Relaxed structures from a DFT study of these cases:
- a 2-atom Sb cluster on monolayer WSe2
- a single Sb adatom on monolayer WSe2
- a 3-atom Sb cluster on monolayer WSe2
- a 4-atom Sb cluster on monolayer WSe2
- a 5-atom Sb cluster on monolayer WSe2
- a 6-atom Sb cluster on monolayer WSe2

They can include metastable forms and reference structures, such as a clean host or a free molecule. Learned potentials proposed many of the starting structures, and made any amorphous part.

A slab (SbSe32W16, net moment 3 μB), relaxed in r2SCAN+rVV10:
49
Lattice="13.1976 0 0 6.5988 11.4295 0 0 0 21.8" pbc="T T F"
Se 1.649 0.952 2.002
Se 4.948 0.953 1.998
Se 8.249 0.953 1.998
Se 11.549 0.952 2.002
Se 3.298 3.809 2.002
Se 6.599 3.81 2.002
Se 9.9 3.809 2.002
Se 13.198 3.809 2
Se 4.95 6.667 2.001
Se 8.248 6.667 2.002
Se 11.547 6.667 1.997
Se 14.848 6.667 1.997
Se 6.599 9.527 2.002
Se 9.897 9.525 1.998
Se 13.198 9.525 1.997
Se 16.498 9.525 1.998
W 0 0.001 3.67
W 6.599 0 3.662
W 1.649 2.857 3.668
W 4.949 2.857 3.666
W 8.248 2.857 3.666
W 11.549 2.856 3.668
W 3.298 5.715 3.665
W 6.599 5.715 3.666
W 9.899 5.715 3.665
W 13.197 5.719 3.66
W 4.948 8.572 3.665
W 8.249 8.572 3.665
W 11.547 8.572 3.662
W 14.847 8.572 3.661
W 9.9 11.428 3.662
W 16.495 11.428 3.663
Se 1.653 0.951 5.331
Se 4.951 0.951 5.329
Se 8.247 0.951 5.329
Se 11.545 0.951 5.331
Se 3.299 3.81 5.332
Se 6.599 3.809 5.33
Se 9.898 3.81 5.332
Se 13.197 3.814 5.327
Se 4.948 6.668 5.33
Se 8.249 6.668 5.33
Se 11.548 6.669 5.328
Se 14.847 6.669 5.328
Se 6.599 9.523 5.332
Se 9.9 9.524 5.329
Se 13.198 9.525 5.326
Se 16.495 9.524 5.329
Sb 13.195 2.057 8.442

A slab (SbSe32W16, net moment 3 μB), relaxed in r2SCAN+rVV10:
49
Lattice="13.1976 0 0 6.5988 11.4295 0 0 0 21.8" pbc="T T F"
Se 1.651 0.953 2
Se 4.95 0.953 2.002
Se 8.248 0.953 2.002
Se 11.547 0.953 2
Se 3.3 3.809 2
Se 6.599 3.81 2.002
Se 9.898 3.809 2
Se 13.198 3.81 2
Se 4.95 6.668 2.001
Se 8.248 6.668 2.001
Se 11.548 6.668 2
Se 14.847 6.669 2
Se 6.599 9.524 2.001
Se 9.898 9.524 2.002
Se 13.198 9.525 2.003
Se 16.497 9.524 2.002
W 3.298 0 3.665
W 6.598 0 3.666
W 9.898 0 3.665
W 13.197 0.002 3.662
W 1.649 2.857 3.663
W 4.949 2.857 3.666
W 8.248 2.857 3.666
W 11.547 2.857 3.663
W 6.598 5.714 3.666
W 9.899 5.713 3.662
W 13.197 5.715 3.663
W 16.495 5.713 3.662
W 4.948 8.572 3.666
W 8.248 8.572 3.667
W 11.547 8.572 3.666
W 14.847 8.572 3.666
Se 1.649 0.953 5.328
Se 4.949 0.953 5.329
Se 8.249 0.953 5.329
Se 11.549 0.953 5.328
Se 3.299 3.811 5.328
Se 6.599 3.811 5.331
Se 9.9 3.81 5.328
Se 13.198 3.81 5.326
Se 4.946 6.665 5.327
Se 8.252 6.665 5.327
Se 11.549 6.666 5.328
Se 14.847 6.666 5.328
Se 6.599 9.528 5.327
Se 9.898 9.525 5.331
Se 13.198 9.524 5.329
Se 16.498 9.524 5.331
Sb 6.601 7.622 8.527

A slab (SbSe32W16, net moment 3 μB), relaxed in PBEsol:
49
Lattice="13.0828 0 0 6.5414 11.33 0 0 0 21.6103" pbc="T T F"
Se 1.637 0.943 1.955
Se 4.906 0.943 1.962
Se 8.177 0.944 1.962
Se 11.446 0.943 1.955
Se 3.272 3.776 1.955
Se 6.542 3.782 1.963
Se 9.811 3.776 1.955
Se 13.082 3.777 1.954
Se 4.91 6.611 1.964
Se 8.173 6.61 1.963
Se 11.448 6.611 1.955
Se 14.718 6.61 1.955
Se 6.541 9.438 1.963
Se 9.809 9.44 1.963
Se 13.083 9.442 1.962
Se 16.358 9.44 1.963
W 3.269 0 3.634
W 6.541 0 3.635
W 9.814 0 3.633
W 13.083 0.004 3.626
W 1.635 2.832 3.626
W 4.905 2.834 3.633
W 8.178 2.834 3.633
W 11.447 2.832 3.627
W 6.541 5.667 3.642
W 9.816 5.663 3.626
W 13.083 5.665 3.628
W 16.35 5.663 3.626
W 4.908 8.496 3.641
W 8.175 8.496 3.64
W 11.447 8.496 3.633
W 14.719 8.496 3.632
Se 1.633 0.948 5.303
Se 4.905 0.946 5.306
Se 8.178 0.945 5.306
Se 11.449 0.947 5.303
Se 3.267 3.776 5.303
Se 6.541 3.773 5.31
Se 9.816 3.776 5.303
Se 13.083 3.776 5.299
Se 4.903 6.608 5.314
Se 8.179 6.609 5.313
Se 11.449 6.607 5.303
Se 14.717 6.607 5.303
Se 6.542 9.444 5.313
Se 9.814 9.442 5.31
Se 13.083 9.44 5.305
Se 16.351 9.443 5.31
Sb 6.542 7.553 8.062

A slab (SbSe32W16, net moment 3 μB), relaxed in rev-vdW-DF2:
49
Lattice="13.2181 0 0 6.609 11.4472 0 0 0 21.8338" pbc="T T F"
Se 1.655 0.953 1.986
Se 4.957 0.953 1.991
Se 8.261 0.953 1.991
Se 11.563 0.954 1.986
Se 3.306 3.814 1.986
Se 6.609 3.819 1.992
Se 9.912 3.814 1.986
Se 13.218 3.816 1.986
Se 4.959 6.679 1.99
Se 8.258 6.678 1.99
Se 11.568 6.679 1.986
Se 14.869 6.679 1.986
Se 6.609 9.537 1.99
Se 9.912 9.539 1.991
Se 13.218 9.54 1.991
Se 16.525 9.538 1.991
W 3.304 0 3.672
W 6.609 0 3.673
W 9.915 0 3.672
W 13.218 0.003 3.665
W 1.653 2.862 3.667
W 4.957 2.863 3.671
W 8.262 2.863 3.671
W 11.566 2.862 3.668
W 6.609 5.725 3.676
W 9.916 5.722 3.664
W 13.218 5.724 3.668
W 16.52 5.722 3.665
W 4.958 8.585 3.675
W 8.261 8.585 3.674
W 11.565 8.585 3.671
W 14.871 8.585 3.671
Se 13.218 3.815 5.349
Se 1.65 0.956 5.351
Se 4.956 0.955 5.353
Se 8.262 0.955 5.353
Se 11.568 0.955 5.351
Se 3.302 3.816 5.35
Se 6.609 3.814 5.356
Se 9.915 3.817 5.351
Se 4.951 6.674 5.352
Se 8.267 6.675 5.351
Se 11.566 6.676 5.351
Se 14.87 6.676 5.351
Se 6.609 9.546 5.351
Se 9.914 9.539 5.356
Se 13.218 9.538 5.353
Se 16.521 9.54 5.356
Sb 6.61 7.632 8.359

A slab (Sb2Se32W16), relaxed in r2SCAN+rVV10:
50
Lattice="13.1976 0 0 6.5988 11.4295 0 0 0 21.8" pbc="T T F"
Se 1.65 0.953 1.997
Se 4.949 0.952 2
Se 8.248 0.952 2.001
Se 11.547 0.953 1.998
Se 3.299 3.81 2
Se 6.599 3.809 1.999
Se 9.898 3.809 1.998
Se 13.197 3.809 1.999
Se 4.947 6.666 1.999
Se 8.249 6.671 2.002
Se 11.548 6.667 1.997
Se 14.848 6.667 2
Se 6.603 9.523 2.002
Se 9.894 9.522 2.003
Se 13.198 9.524 2
Se 16.496 9.525 1.999
W 0.001 0.003 3.662
W 3.298 0.002 3.663
W 6.598 0 3.666
W 9.899 0 3.665
W 1.65 2.857 3.664
W 4.949 2.858 3.665
W 8.249 2.858 3.665
W 11.548 2.857 3.664
W 3.299 5.714 3.665
W 6.598 5.714 3.663
W 9.901 5.714 3.662
W 13.198 5.715 3.663
W 4.948 8.572 3.663
W 8.248 8.572 3.675
W 11.549 8.57 3.663
W 14.848 8.572 3.665
Se 1.65 0.953 5.331
Se 4.948 0.953 5.33
Se 8.249 0.953 5.33
Se 11.549 0.953 5.329
Se 3.299 3.809 5.33
Se 6.598 3.81 5.331
Se 9.899 3.81 5.329
Se 13.198 3.811 5.329
Se 4.949 6.667 5.33
Se 8.249 6.658 5.328
Se 11.549 6.666 5.331
Se 14.846 6.666 5.33
Se 6.591 9.53 5.329
Se 9.904 9.528 5.33
Se 13.197 9.524 5.33
Se 16.497 9.524 5.331
Sb 7.132 7.943 8.644
Sb 9.261 9.147 9.084

A slab (Sb2Se32W16), relaxed in r2SCAN+rVV10:
50
Lattice="13.1976 0 0 6.5988 11.4295 0 0 0 21.8" pbc="T T F"
Se 1.649 0.953 2.002
Se 4.948 0.953 2.001
Se 8.248 0.953 1.998
Se 11.549 0.953 2
Se 3.299 3.81 2.001
Se 6.599 3.809 1.999
Se 9.899 3.809 2
Se 13.198 3.809 2.001
Se 4.949 6.671 2.002
Se 8.251 6.666 1.996
Se 11.549 6.667 2
Se 14.847 6.666 2
Se 6.596 9.523 2.003
Se 9.898 9.525 2
Se 13.197 9.525 1.998
Se 16.499 9.524 1.999
W 0 0.001 3.666
W 3.299 0 3.666
W 6.599 0 3.664
W 9.897 0.001 3.661
W 1.649 2.857 3.667
W 4.949 2.858 3.665
W 8.249 2.857 3.664
W 11.548 2.857 3.665
W 6.603 5.715 3.661
W 9.899 5.714 3.664
W 13.197 5.715 3.665
W 16.495 5.714 3.665
W 8.25 8.568 3.662
W 11.548 8.572 3.664
W 14.846 8.573 3.662
W 18.144 8.574 3.672
Se 1.65 0.952 5.332
Se 4.95 0.952 5.329
Se 8.249 0.952 5.329
Se 11.546 0.952 5.331
Se 3.3 3.81 5.332
Se 6.6 3.811 5.329
Se 9.898 3.81 5.329
Se 13.197 3.81 5.331
Se 4.951 6.662 5.327
Se 8.25 6.666 5.33
Se 11.548 6.667 5.329
Se 14.847 6.668 5.331
Se 6.604 9.525 5.329
Se 9.898 9.523 5.329
Se 13.198 9.524 5.329
Se 16.489 9.53 5.328
Sb 17.468 7.45 8.885
Sb 18.56 9.683 8.861

A slab (Sb2Se32W16), relaxed in r2SCAN+rVV10:
50
Lattice="13.1976 0 0 6.5988 11.4295 0 0 0 21.8" pbc="T T F"
Se 1.65 0.952 1.999
Se 4.948 0.952 1.999
Se 8.248 0.952 1.999
Se 11.548 0.953 2
Se 3.299 3.809 1.999
Se 6.599 3.81 1.999
Se 9.899 3.809 2
Se 13.196 3.809 1.998
Se 4.949 6.667 2
Se 8.248 6.667 2
Se 11.547 6.668 1.999
Se 14.847 6.668 1.999
Se 6.599 9.524 2
Se 9.898 9.525 2
Se 13.197 9.524 1.999
Se 16.497 9.524 1.999
W 0.002 0 3.665
W 3.299 0 3.665
W 6.599 0 3.664
W 9.898 0 3.664
W 1.65 2.856 3.663
W 4.95 2.857 3.664
W 8.248 2.857 3.664
W 11.548 2.857 3.667
W 3.299 5.715 3.664
W 6.599 5.715 3.666
W 9.899 5.716 3.665
W 13.197 5.716 3.663
W 4.95 8.573 3.665
W 8.249 8.572 3.666
W 11.548 8.572 3.665
W 14.847 8.573 3.664
Se 11.548 0.949 5.33
Se 1.65 0.953 5.332
Se 4.949 0.952 5.33
Se 8.248 0.952 5.331
Se 3.3 3.809 5.329
Se 6.598 3.809 5.33
Se 9.896 3.811 5.33
Se 13.199 3.811 5.325
Se 4.948 6.667 5.33
Se 8.249 6.667 5.331
Se 11.548 6.668 5.331
Se 14.847 6.668 5.33
Se 6.599 9.525 5.331
Se 9.898 9.525 5.331
Se 13.197 9.524 5.33
Se 16.496 9.524 5.33
Sb 11.791 2.961 8.713
Sb 13.676 3.89 10.034

A slab (Sb2Se32W16), relaxed in r2SCAN+rVV10:
50
Lattice="13.1976 0 0 6.5988 11.4295 0 0 0 21.8" pbc="T T F"
Se 1.65 0.954 2
Se 4.95 0.952 1.999
Se 8.248 0.951 1.999
Se 11.547 0.953 2
Se 3.298 3.809 1.999
Se 6.599 3.81 1.999
Se 9.899 3.809 1.999
Se 13.198 3.809 2
Se 4.949 6.667 1.998
Se 8.249 6.668 1.999
Se 11.549 6.668 2
Se 14.847 6.669 2
Se 6.599 9.524 2
Se 9.899 9.524 1.999
Se 13.198 9.524 2.001
Se 16.495 9.524 2
W 0 0 3.666
W 3.3 -0.001 3.663
W 6.599 0 3.666
W 9.897 -0.001 3.664
W 1.65 2.859 3.665
W 4.949 2.857 3.663
W 8.249 2.857 3.664
W 11.548 2.859 3.665
W 3.3 5.715 3.664
W 6.599 5.715 3.664
W 9.899 5.715 3.664
W 13.198 5.714 3.665
W 8.251 8.572 3.664
W 11.548 8.572 3.666
W 14.847 8.572 3.667
W 18.145 8.572 3.663
Se 1.652 0.953 5.329
Se 4.948 0.953 5.33
Se 8.248 0.953 5.33
Se 11.546 0.953 5.329
Se 3.301 3.81 5.329
Se 6.599 3.81 5.329
Se 9.897 3.811 5.33
Se 13.198 3.811 5.332
Se 4.949 6.667 5.329
Se 8.249 6.667 5.33
Se 11.548 6.667 5.33
Se 14.847 6.665 5.33
Se 6.598 9.521 5.327
Se 9.899 9.525 5.332
Se 13.197 9.525 5.331
Se 16.498 9.524 5.332
Sb 6.581 11.292 8.663
Sb 6.48 10.586 11.041

A slab (Sb2Se32W16), relaxed in PBEsol:
50
Lattice="13.0828 0 0 6.5414 11.33 0 0 0 21.6103" pbc="T T F"
Se 1.635 0.945 1.957
Se 4.906 0.943 1.959
Se 8.176 0.944 1.959
Se 11.448 0.944 1.958
Se 3.271 3.778 1.957
Se 6.542 3.777 1.958
Se 9.812 3.777 1.958
Se 13.082 3.776 1.956
Se 4.905 6.608 1.96
Se 8.178 6.617 1.967
Se 11.447 6.61 1.957
Se 14.72 6.61 1.957
Se 6.548 9.438 1.967
Se 9.805 9.437 1.968
Se 13.082 9.441 1.96
Se 16.354 9.442 1.959
W 0.001 0.003 3.63
W 3.268 0.002 3.632
W 6.541 0 3.633
W 9.813 0 3.631
W 1.635 2.834 3.63
W 4.906 2.833 3.631
W 8.177 2.833 3.631
W 11.448 2.833 3.63
W 3.269 5.664 3.632
W 6.54 5.664 3.632
W 9.815 5.664 3.631
W 13.084 5.664 3.628
W 4.905 8.497 3.632
W 11.448 8.494 3.633
W 14.719 8.497 3.632
W 8.176 8.497 3.653
Se 1.635 0.948 5.306
Se 4.905 0.946 5.304
Se 8.178 0.945 5.303
Se 11.448 0.946 5.304
Se 3.27 3.775 5.304
Se 6.541 3.776 5.305
Se 9.813 3.776 5.304
Se 13.084 3.778 5.302
Se 4.905 6.609 5.307
Se 8.175 6.597 5.311
Se 11.452 6.607 5.306
Se 14.716 6.608 5.304
Se 6.53 9.447 5.311
Se 9.822 9.448 5.312
Se 13.084 9.441 5.305
Se 16.353 9.442 5.305
Sb 7.129 7.896 8.499
Sb 9.264 9.102 8.944

A slab (Sb2Se32W16), relaxed in rev-vdW-DF2:
50
Lattice="13.2181 0 0 6.609 11.4472 0 0 0 21.8338" pbc="T T F"
Se 1.652 0.955 1.987
Se 4.957 0.954 1.99
Se 8.261 0.954 1.99
Se 11.565 0.954 1.988
Se 3.305 3.816 1.988
Se 6.609 3.816 1.989
Se 9.913 3.815 1.988
Se 13.218 3.816 1.987
Se 4.957 6.678 1.989
Se 8.261 6.681 1.992
Se 11.567 6.677 1.987
Se 14.87 6.678 1.988
Se 6.612 9.537 1.992
Se 9.909 9.537 1.994
Se 13.218 9.539 1.99
Se 16.523 9.539 1.989
W 0.001 0.003 3.667
W 3.302 0.003 3.669
W 6.608 0 3.671
W 9.914 0 3.671
W 1.652 2.863 3.669
W 4.957 2.862 3.67
W 8.261 2.863 3.67
W 11.566 2.862 3.669
W 3.303 5.723 3.669
W 6.608 5.723 3.67
W 9.917 5.723 3.668
W 13.219 5.723 3.669
W 4.955 8.585 3.67
W 8.26 8.585 3.682
W 11.567 8.582 3.669
W 14.871 8.585 3.67
Se 13.219 3.816 5.35
Se 1.652 0.957 5.353
Se 4.956 0.955 5.352
Se 8.262 0.954 5.351
Se 11.567 0.955 5.351
Se 3.304 3.816 5.351
Se 6.609 3.815 5.353
Se 9.915 3.816 5.351
Se 4.954 6.676 5.352
Se 8.262 6.668 5.352
Se 11.568 6.676 5.353
Se 14.87 6.677 5.351
Se 6.602 9.545 5.352
Se 9.92 9.543 5.352
Se 13.218 9.538 5.352
Se 16.522 9.539 5.353
Sb 7.181 7.965 8.662
Sb 9.343 9.186 9.04

A slab (Sb2Se32W16), relaxed in PBEsol:
50
Lattice="13.0828 0 0 6.5414 11.33 0 0 0 21.6103" pbc="T T F"
Se 1.636 0.943 1.96
Se 4.906 0.946 1.961
Se 8.176 0.946 1.96
Se 11.447 0.944 1.96
Se 3.271 3.776 1.961
Se 6.541 3.776 1.963
Se 9.812 3.775 1.962
Se 13.083 3.776 1.96
Se 4.906 6.608 1.962
Se 8.177 6.608 1.961
Se 11.445 6.611 1.957
Se 14.721 6.61 1.957
Se 6.542 9.441 1.96
Se 9.811 9.442 1.959
Se 13.082 9.443 1.958
Se 16.355 9.442 1.958
W 0.001 0 3.632
W 3.271 -0.001 3.632
W 6.541 0 3.633
W 9.811 -0.001 3.631
W 1.637 2.83 3.633
W 4.905 2.833 3.636
W 8.177 2.832 3.636
W 11.447 2.831 3.634
W 3.269 5.664 3.634
W 6.542 5.665 3.635
W 9.814 5.665 3.633
W 13.082 5.67 3.626
W 4.906 8.497 3.633
W 8.178 8.497 3.633
W 11.447 8.499 3.631
W 14.719 8.498 3.63
Se 1.636 0.942 5.309
Se 4.905 0.943 5.307
Se 8.176 0.942 5.307
Se 11.448 0.942 5.308
Se 3.267 3.777 5.313
Se 6.541 3.777 5.308
Se 9.814 3.777 5.31
Se 13.084 3.78 5.296
Se 4.905 6.609 5.306
Se 8.178 6.609 5.306
Se 11.449 6.611 5.305
Se 14.717 6.612 5.304
Se 6.542 9.441 5.305
Se 9.812 9.442 5.306
Se 13.083 9.441 5.304
Se 16.352 9.441 5.304
Sb 12.515 2.8 8.491
Sb 14.492 3.41 9.882

A slab (Sb2Se32W16), relaxed in rev-vdW-DF2:
50
Lattice="13.2181 0 0 6.609 11.4472 0 0 0 21.8338" pbc="T T F"
Se 1.653 0.953 1.988
Se 4.957 0.954 1.99
Se 8.261 0.953 1.989
Se 11.566 0.954 1.99
Se 3.305 3.815 1.989
Se 6.608 3.816 1.99
Se 9.914 3.815 1.99
Se 13.217 3.815 1.988
Se 4.957 6.678 1.991
Se 8.261 6.678 1.99
Se 11.565 6.679 1.988
Se 14.871 6.678 1.989
Se 6.609 9.539 1.99
Se 9.914 9.539 1.99
Se 13.218 9.54 1.99
Se 16.523 9.54 1.989
W 0.002 0 3.67
W 3.305 0 3.67
W 6.609 0 3.671
W 9.913 0 3.67
W 1.653 2.86 3.668
W 4.957 2.861 3.671
W 8.26 2.861 3.67
W 11.566 2.862 3.672
W 3.304 5.723 3.671
W 6.609 5.723 3.671
W 9.914 5.725 3.67
W 13.217 5.726 3.668
W 4.957 8.586 3.671
W 8.261 8.585 3.671
W 11.566 8.585 3.671
W 14.87 8.586 3.67
Se 13.22 3.818 5.345
Se 1.653 0.954 5.353
Se 4.957 0.953 5.352
Se 8.261 0.954 5.353
Se 11.567 0.952 5.352
Se 3.304 3.815 5.352
Se 6.609 3.816 5.352
Se 9.911 3.818 5.35
Se 4.957 6.677 5.352
Se 8.262 6.678 5.352
Se 11.566 6.677 5.354
Se 14.87 6.678 5.351
Se 6.609 9.54 5.352
Se 9.914 9.54 5.352
Se 13.218 9.539 5.352
Se 16.522 9.54 5.352
Sb 11.818 3.092 8.687
Sb 13.689 4.03 10.066

A slab (Sb3Se32W16, net moment 1 μB), relaxed in r2SCAN+rVV10:
51
Lattice="13.1976 0 0 6.5988 11.4295 0 0 0 21.8" pbc="T T F"
Se 1.65 0.952 2.002
Se 4.949 0.953 2.004
Se 8.247 0.954 1.999
Se 11.55 0.952 1.998
Se 3.3 3.81 2.003
Se 6.599 3.809 2.002
Se 9.897 3.809 2
Se 13.198 3.808 1.998
Se 4.949 6.67 2.006
Se 8.249 6.666 1.998
Se 11.547 6.667 1.998
Se 14.847 6.665 1.994
Se 6.598 9.525 2
Se 9.9 9.526 1.999
Se 13.197 9.526 1.998
Se 16.499 9.524 2
W 3.299 -0.001 3.667
W 6.601 -0.001 3.666
W 9.898 0.004 3.661
W 1.649 2.857 3.666
W 4.949 2.858 3.668
W 8.248 2.857 3.666
W 11.548 2.858 3.662
W 6.604 5.714 3.664
W 9.898 5.715 3.664
W 13.196 5.714 3.66
W 16.49 5.715 3.665
W 4.952 8.576 3.671
W 8.25 8.571 3.661
W 11.549 8.572 3.664
W 14.844 8.567 3.658
W 6.598 11.428 3.666
Se 1.649 0.952 5.332
Se 4.95 0.951 5.331
Se 8.25 0.952 5.332
Se 11.546 0.954 5.33
Se 3.297 3.811 5.332
Se 6.6 3.81 5.333
Se 9.9 3.81 5.329
Se 13.196 3.811 5.329
Se 4.949 6.663 5.326
Se 8.251 6.668 5.331
Se 11.549 6.666 5.328
Se 14.841 6.668 5.329
Se 6.606 9.525 5.332
Se 9.899 9.522 5.329
Se 13.201 9.521 5.33
Se 16.49 9.529 5.324
Sb 18.017 10.104 8.631
Sb 15.652 8.523 8.732
Sb 4.927 7.408 8.835

A slab (Sb3Se32W16, net moment 1 μB), relaxed in r2SCAN+rVV10:
51
Lattice="13.1976 0 0 6.5988 11.4295 0 0 0 21.8" pbc="T T F"
Se 1.65 0.952 1.993
Se 4.948 0.95 1.999
Se 8.248 0.952 2.003
Se 11.548 0.952 2.001
Se 3.301 3.811 1.996
Se 6.6 3.808 1.999
Se 9.897 3.81 2.002
Se 13.195 3.81 1.996
Se 4.949 6.667 1.997
Se 8.25 6.667 2
Se 11.547 6.666 1.998
Se 14.848 6.668 1.998
Se 6.601 9.524 2.004
Se 9.896 9.526 2.002
Se 13.198 9.525 2
Se 16.496 9.525 2
W 0.004 0.004 3.664
W 3.296 0.006 3.663
W 6.597 -0.001 3.667
W 9.899 -0.001 3.667
W 1.65 2.859 3.658
W 4.949 2.857 3.663
W 8.248 2.858 3.667
W 11.549 2.858 3.665
W 3.3 5.715 3.663
W 6.598 5.713 3.662
W 9.899 5.716 3.667
W 13.199 5.714 3.662
W 8.25 8.568 3.671
W 11.55 8.57 3.662
W 14.847 8.572 3.666
W 18.144 8.569 3.663
Se 1.651 0.96 5.329
Se 4.946 0.954 5.332
Se 8.248 0.952 5.332
Se 11.55 0.953 5.332
Se 3.298 3.809 5.327
Se 6.596 3.81 5.33
Se 9.899 3.81 5.332
Se 13.2 3.81 5.328
Se 4.949 6.666 5.331
Se 8.246 6.66 5.333
Se 11.551 6.668 5.331
Se 14.847 6.666 5.329
Se 6.593 9.525 5.327
Se 9.904 9.527 5.328
Se 13.196 9.523 5.333
Se 16.497 9.523 5.332
Sb 9.888 7.999 8.626
Sb 9.142 10.747 8.745
Sb 7.299 8.755 8.803

A slab (Sb3Se32W16, net moment 1 μB), relaxed in r2SCAN+rVV10:
51
Lattice="13.1976 0 0 6.5988 11.4295 0 0 0 21.8" pbc="T T F"
Se 1.648 0.952 2.001
Se 4.949 0.952 1.999
Se 8.25 0.952 2.001
Se 11.548 0.952 2.004
Se 3.3 3.808 1.997
Se 6.598 3.807 1.997
Se 9.898 3.809 1.998
Se 13.197 3.809 1.998
Se 4.949 6.669 1.995
Se 8.248 6.668 1.995
Se 11.548 6.671 2.002
Se 14.848 6.669 1.994
Se 6.599 9.526 2.002
Se 9.901 9.523 2.005
Se 13.195 9.523 2.005
Se 16.496 9.526 2.003
W 0.001 0 3.668
W 3.299 0.002 3.663
W 6.6 0.002 3.664
W 9.897 0 3.668
W 1.649 2.858 3.665
W 4.949 2.857 3.664
W 8.248 2.858 3.665
W 11.548 2.86 3.666
W 3.301 5.714 3.659
W 6.597 5.714 3.658
W 9.892 5.714 3.66
W 13.204 5.714 3.66
W 4.949 8.571 3.665
W 8.249 8.57 3.666
W 11.547 8.575 3.676
W 14.847 8.57 3.666
Se 1.651 0.954 5.332
Se 4.949 0.953 5.33
Se 8.247 0.954 5.332
Se 11.548 0.954 5.332
Se 3.3 3.811 5.327
Se 6.598 3.811 5.327
Se 9.897 3.812 5.331
Se 13.199 3.813 5.331
Se 4.949 6.665 5.327
Se 8.245 6.663 5.327
Se 11.548 6.658 5.323
Se 14.851 6.663 5.327
Se 6.599 9.522 5.332
Se 9.892 9.53 5.335
Se 13.203 9.529 5.336
Se 16.497 9.522 5.332
Sb 10.113 7 8.661
Sb 12.965 6.956 8.667
Sb 11.572 9.265 8.937

A slab (Sb3Se32W16, net moment 1 μB), relaxed in r2SCAN+rVV10:
51
Lattice="13.1976 0 0 6.5988 11.4295 0 0 0 21.8" pbc="T T F"
Se 1.649 0.953 1.997
Se 4.951 0.954 2
Se 8.249 0.953 2.004
Se 11.547 0.953 2.001
Se 3.301 3.81 2.001
Se 6.6 3.811 2.005
Se 9.898 3.81 2.002
Se 13.197 3.809 2
Se 4.95 6.667 2.003
Se 8.249 6.666 2.002
Se 11.548 6.666 1.998
Se 14.848 6.668 2
Se 6.598 9.525 2.001
Se 9.898 9.524 1.998
Se 13.2 9.525 2
Se 16.498 9.524 2.003
W 3.298 0.002 3.661
W 6.597 -0.001 3.665
W 9.898 -0.001 3.666
W 13.197 0.002 3.662
W 1.649 2.857 3.663
W 4.948 2.857 3.666
W 8.248 2.857 3.667
W 11.547 2.857 3.664
W 6.599 5.715 3.668
W 9.899 5.714 3.664
W 13.197 5.714 3.663
W 16.494 5.713 3.664
W 4.949 8.572 3.666
W 8.246 8.571 3.665
W 11.549 8.57 3.66
W 14.846 8.571 3.666
Se 1.65 0.953 5.328
Se 4.948 0.951 5.329
Se 8.248 0.952 5.33
Se 11.549 0.953 5.329
Se 3.298 3.809 5.329
Se 6.599 3.811 5.332
Se 9.9 3.81 5.33
Se 13.198 3.81 5.327
Se 4.946 6.666 5.328
Se 8.253 6.667 5.332
Se 11.55 6.668 5.329
Se 14.846 6.666 5.328
Se 6.599 9.53 5.329
Se 9.901 9.525 5.318
Se 13.196 9.524 5.329
Se 16.498 9.524 5.331
Sb 6.643 7.572 8.667
Sb 9.074 9.053 8.927
Sb 7.786 8.01 11.08

A slab (Sb3Se32W16, net moment 1 μB), relaxed in r2SCAN+rVV10:
51
Lattice="13.1976 0 0 6.5988 11.4295 0 0 0 21.8" pbc="T T F"
Se 1.652 0.952 1.999
Se 4.948 0.954 2.007
Se 8.248 0.954 2.003
Se 11.547 0.954 2
Se 3.299 3.807 1.998
Se 6.602 3.804 1.995
Se 9.898 3.808 2.004
Se 13.197 3.81 2.002
Se 4.947 6.663 2.013
Se 8.254 6.667 1.994
Se 11.547 6.667 2.001
Se 14.844 6.666 1.995
Se 6.603 9.529 1.988
Se 9.9 9.525 2
Se 13.198 9.525 2.003
Se 16.489 9.53 1.989
W 18.141 8.599 3.649
W 6.6 0 3.668
W 9.898 -0.001 3.664
W 1.65 2.857 3.663
W 4.951 2.863 3.669
W 8.246 2.857 3.669
W 11.549 2.856 3.668
W 6.622 5.698 3.661
W 9.898 5.716 3.666
W 13.198 5.717 3.665
W 16.472 5.704 3.667
W 8.248 8.573 3.663
W 11.549 8.571 3.664
W 14.85 8.569 3.666
W 6.601 11.428 3.662
W 9.896 11.427 3.668
Se 11.55 0.948 5.334
Se 1.645 0.951 5.333
Se 4.949 0.953 5.333
Se 8.25 0.951 5.333
Se 3.295 3.803 5.337
Se 6.601 3.809 5.34
Se 9.899 3.809 5.333
Se 13.199 3.81 5.331
Se 4.954 6.679 5.277
Se 8.252 6.668 5.337
Se 11.548 6.668 5.332
Se 14.841 6.669 5.338
Se 6.603 9.53 5.321
Se 9.897 9.522 5.334
Se 13.199 9.524 5.332
Se 16.496 9.529 5.334
Sb 4.783 6.422 7.987
Sb 7.524 10.227 8.34
Sb 6.184 8.221 9.378

A slab (Sb3Se32W16, net moment 1 μB), relaxed in PBEsol:
51
Lattice="13.0828 0 0 6.5414 11.33 0 0 0 21.6103" pbc="T T F"
Se 1.634 0.943 1.963
Se 4.906 0.946 1.963
Se 8.176 0.945 1.957
Se 11.45 0.941 1.958
Se 3.271 3.778 1.964
Se 6.54 3.777 1.96
Se 9.81 3.776 1.956
Se 13.085 3.774 1.955
Se 4.904 6.614 1.973
Se 8.177 6.609 1.955
Se 11.446 6.61 1.954
Se 14.719 6.607 1.951
Se 6.537 9.441 1.964
Se 9.814 9.445 1.957
Se 13.084 9.443 1.955
Se 16.359 9.438 1.964
W 3.27 -0.001 3.634
W 6.544 -0.001 3.632
W 9.813 0.005 3.63
W 4.907 2.834 3.636
W 8.177 2.832 3.632
W 11.448 2.833 3.627
W 14.716 2.833 3.634
W 6.549 5.664 3.632
W 9.813 5.664 3.629
W 13.081 5.664 3.625
W 16.343 5.668 3.636
W 4.91 8.502 3.65
W 8.179 8.496 3.627
W 11.45 8.497 3.628
W 14.715 8.49 3.626
W 6.54 11.329 3.637
Se 1.635 0.945 5.309
Se 4.908 0.942 5.305
Se 8.177 0.946 5.306
Se 11.444 0.947 5.309
Se 3.267 3.777 5.308
Se 6.545 3.776 5.308
Se 9.815 3.777 5.302
Se 13.078 3.78 5.303
Se 4.908 6.598 5.308
Se 8.183 6.609 5.306
Se 11.448 6.608 5.301
Se 14.707 6.613 5.31
Se 6.552 9.445 5.316
Se 9.814 9.438 5.303
Se 13.087 9.438 5.305
Se 16.341 9.448 5.309
Sb 17.952 10.002 8.371
Sb 15.606 8.42 8.49
Sb 5.008 7.317 8.579
